Relaxed point defects in BaSrTa2O7 (Immm)

Each is one defect in a periodic cell, named by the atoms that it adds and removes. Nearby atoms may have rearranged, and its site needn't be the most stable one. Unless it was free, the lattice is the bulk crystal's, which may come from another functional.

Ta in place of one Sr atom (Ba8O56Sr7Ta17, charge +3), loosely relaxed in r2SCAN:
88
Lattice="1.9964 -3.9189 -10.1484 7.9857 7.8378 0 7.9857 -7.8378 0" pbc="T T T"
O 13.343 -6.663 -10.142
Sr 11.978 -4.182 -10.145
O 9.943 -1.685 -10.142
Sr 8 0.004 -10.146
Sr 11.975 -0.043 -10.143
O 10.06 1.729 -10.147
O 9.969 -3.994 -8.596
O 13.989 -3.995 -8.621
O 5.887 -3.858 -8.545
O 3.993 -1.444 -8.486
O 10.094 3.973 -8.535
O 8.01 -5.849 -8.432
O 7.967 1.993 -8.431
O 11.981 -2.05 -8.286
O 7.952 -2.03 -8.314
O 16.011 -2.03 -8.336
O 11.979 1.938 -8.209
Ta 5.996 -5.895 -8.084
Ta 10.003 -2.035 -8.1
Ta 13.958 -2.039 -8.111
Ta 9.975 1.939 -8.062
Ta 9.92 -9.8 -8.026
Ta 13.966 -5.9 -7.961
Ta 6.048 -1.951 -8.032
Ta 9.994 -5.912 -7.945
O 11.979 -5.789 -7.936
O 9.962 -0.03 -7.925
O 14.003 -0.029 -7.916
O 9.803 -7.837 -7.703
O 6.174 0.015 -7.715
O 6.058 -5.513 -6.271
O 9.951 -2.357 -6.273
O 14.032 -2.377 -6.294
O 5.857 -2.323 -6.252
O 9.873 -5.524 -6.178
O 2.096 -2.352 -6.239
O 6.1 2.344 -6.19
O 9.914 2.3 -6.248
Ba 11.983 -3.943 -5.384
Ba 4.002 -4.02 -5.265
Ba 7.942 -3.905 -5.309
Ba 8.015 3.908 -5.22
Ba 14.026 -0.008 -4.926
Ba 9.98 -7.929 -4.792
Ba 5.944 0.011 -4.841
Ba 9.97 -0.04 -4.845
O 7.87 -1.575 -3.96
O 12.088 -1.589 -3.989
O 8.068 -6.239 -3.905
O 11.871 -6.229 -3.919
O 4.061 -1.63 -3.886
O 15.904 -1.597 -3.877
O 7.97 1.54 -3.853
O 12.009 1.521 -3.864
O 7.795 -3.903 -2.432
O 12.166 -3.905 -2.437
O 4.02 -3.961 -2.236
Ta 7.997 -1.981 -2.19
Ta 11.967 -1.984 -2.219
O 9.983 -1.877 -2.216
O 7.963 3.888 -2.229
Ta 7.915 -5.872 -2.12
Ta 4 -1.992 -2.078
Ta 4.056 1.969 -2.129
Ta 7.973 5.86 -2.064
Ta 8.011 1.879 -2.036
Ta 11.956 1.868 -2.041
O 1.996 -1.984 -1.938
O 6.019 -5.95 -1.815
O 5.956 1.886 -1.831
O 9.984 1.874 -1.842
O 9.981 -5.358 -1.674
O 6.01 -1.926 -1.713
O 13.95 -1.928 -1.719
O 8.098 -7.775 -1.611
O 3.882 0.061 -1.631
O 7.974 -0.078 -1.525
O 11.99 -0.084 -1.535
O 8.146 -5.361 0.001
Ta 9.982 -4.268 -0.005
Sr 5.975 -3.92 0
O 8.614 -2.744 -0.003
O 3.91 -2.193 -0.001
Sr 1.999 -0.187 -0.004
Sr 5.936 -0.012 0
Sr 14.031 -0.019 0
O 12.013 2.237 -0.001
O 3.835 2.475 -0.007

One O vacancy (Ba16O111Sr16Ta32, charge +2), loosely relaxed in r2SCAN:
175
Lattice="11.9786 -7.8378 0 9.9822 3.9189 -10.1484 9.9822 3.9189 10.1484" pbc="T T T"
O 21.959 -3.846 -8.577
O 20.053 -1.972 -8.425
O 11.969 2.002 -8.271
Ta 17.977 -1.968 -8.092
Ta 9.979 1.98 -8.059
Ta 13.973 1.98 -8.053
Ta 21.959 -2.01 -7.881
O 13.964 0.009 -7.894
O 18.004 0.005 -7.879
O 18.05 -2.321 -6.269
O 14.022 -2.295 -6.244
O 13.965 2.313 -6.223
O 17.955 2.343 -6.235
O 9.977 2.387 -6.245
O 21.961 -2.271 -6.1
Ba 15.971 -3.908 -5.318
Ba 15.952 3.922 -5.332
Ba 19.928 -3.958 -5.237
Ba 12.006 3.88 -5.241
Ba 17.973 0.006 -4.86
Ba 9.98 -0.003 -4.822
Ba 13.968 -0.017 -4.795
Ba 21.959 0.057 -4.638
O 15.898 -6.231 -3.898
O 11.961 -1.751 -3.911
O 15.991 -1.591 -3.923
O 19.943 -1.591 -3.906
O 23.973 -1.594 -3.906
O 7.981 1.574 -3.903
O 11.964 1.572 -3.911
O 15.973 1.596 -3.918
O 19.929 1.627 -3.906
O 15.954 6.248 -3.928
O 15.93 -3.915 -2.266
O 19.957 -3.921 -2.283
O 11.974 3.913 -2.283
O 15.966 3.926 -2.285
O 19.964 3.95 -2.284
Ta 15.961 -5.886 -2.073
Ta 11.974 -1.951 -2.062
Ta 7.979 -1.934 -2.089
Ta 15.974 -1.932 -2.095
Ta 19.958 -1.943 -2.082
Ta 23.958 -1.941 -2.081
Ta 7.979 1.939 -2.075
Ta 11.971 1.945 -2.083
Ta 15.964 1.95 -2.091
Ta 19.95 1.955 -2.075
Ta 23.967 1.955 -2.08
Ta 15.962 5.894 -2.1
O 11.978 -3.995 -1.919
O 5.983 -1.933 -1.879
O 9.976 -1.937 -1.865
O 13.969 -1.93 -1.887
O 17.961 -1.939 -1.859
O 21.959 -1.918 -1.887
O 25.955 -1.93 -1.859
O 5.961 1.938 -1.895
O 9.971 1.936 -1.863
O 13.964 1.931 -1.886
O 17.964 1.949 -1.851
O 21.963 1.928 -1.907
O 25.978 1.946 -1.873
O 17.969 5.921 -1.894
O 13.894 -5.901 -1.753
O 11.97 -0.022 -1.656
O 3.982 0.007 -1.622
O 7.978 0.002 -1.595
O 15.963 0.005 -1.617
O 19.962 0.013 -1.614
O 23.959 0.008 -1.615
O 27.955 0.006 -1.611
O 15.968 -5.577 -0.004
Sr 5.979 -3.898 -0.003
Sr 17.96 -3.904 -0.005
Sr 9.927 -3.839 -0.002
Sr 14.025 -3.84 -0.007
O 7.973 -2.251 0
O 23.944 -2.251 0
O 3.974 -2.222 -0.004
O 11.981 -2.159 0.014
O 15.954 -2.24 -0.004
O 19.975 -2.244 -0.002
Sr 2.033 -0.084 -0.005
Sr 29.909 -0.089 -0.005
Sr 5.976 -0.006 -0.002
Sr 9.989 0.002 0.002
Sr 13.964 0.009 -0.001
Sr 17.953 0.004 -0.004
Sr 21.962 0.007 0.001
Sr 25.956 -0.005 -0.002
O 11.973 2.212 -0.005
O 7.95 2.256 -0.001
O 15.949 2.257 -0.007
O 19.991 2.283 -0.003
O 23.959 2.253 0
O 27.956 2.273 -0.004
Sr 9.976 3.918 0.001
Sr 13.976 3.919 -0.003
Sr 17.953 3.922 -0.007
Sr 21.97 3.931 -0.002
O 15.993 5.601 -0.004
O 19.96 5.657 -0.007
O 3.975 0.009 1.616
O 7.973 0.003 1.596
O 15.963 0.006 1.609
O 19.958 0.015 1.611
O 23.962 0.01 1.615
O 27.96 0.009 1.605
O 13.88 -5.887 1.721
O 11.974 -0.008 1.653
O 17.959 -1.94 1.847
O 17.962 1.956 1.833
O 5.981 -1.93 1.878
O 9.975 -1.925 1.874
O 13.97 -1.927 1.89
O 21.957 -1.904 1.897
O 25.958 -1.927 1.852
O 5.956 1.939 1.895
O 9.97 1.934 1.865
O 13.966 1.94 1.878
O 21.964 1.919 1.914
O 25.984 1.949 1.87
O 17.971 5.919 1.883
O 11.97 -3.979 2.035
Ta 15.961 -5.882 2.062
Ta 7.98 -1.934 2.091
Ta 11.975 -1.946 2.072
Ta 15.972 -1.931 2.091
Ta 19.952 -1.943 2.073
Ta 23.961 -1.943 2.075
Ta 7.979 1.94 2.073
Ta 11.973 1.943 2.084
Ta 15.965 1.951 2.081
Ta 19.946 1.958 2.067
Ta 23.971 1.958 2.073
Ta 15.966 5.894 2.09
O 15.929 -3.914 2.263
O 19.959 -3.92 2.276
O 11.968 3.917 2.27
O 15.967 3.927 2.277
O 19.97 3.951 2.268
O 15.878 -6.232 3.886
O 11.965 -1.694 3.919
O 15.994 -1.588 3.918
O 19.928 -1.594 3.899
O 23.986 -1.596 3.902
O 7.977 1.581 3.901
O 11.969 1.586 3.913
O 15.977 1.599 3.908
O 19.918 1.634 3.899
O 15.957 6.247 3.919
Ba 21.958 0.051 4.574
Ba 9.977 0.003 4.823
Ba 13.971 -0.013 4.802
Ba 17.972 0.008 4.861
Ba 19.931 -3.949 5.242
Ba 12.006 3.894 5.247
Ba 15.97 -3.91 5.308
Ba 15.957 3.922 5.325
O 21.956 -2.229 6.099
O 14.015 -2.303 6.239
O 13.969 2.318 6.218
O 17.96 2.344 6.237
O 9.978 2.397 6.24
O 18.037 -2.323 6.261
Ta 21.958 -2.007 7.886
O 13.969 0.007 7.883
O 17.999 0.004 7.874
Ta 13.974 1.978 8.048
Ta 17.974 -1.969 8.084
Ta 9.977 1.978 8.053
O 11.969 2.001 8.26
O 20.042 -1.979 8.401
O 21.959 -3.842 8.574
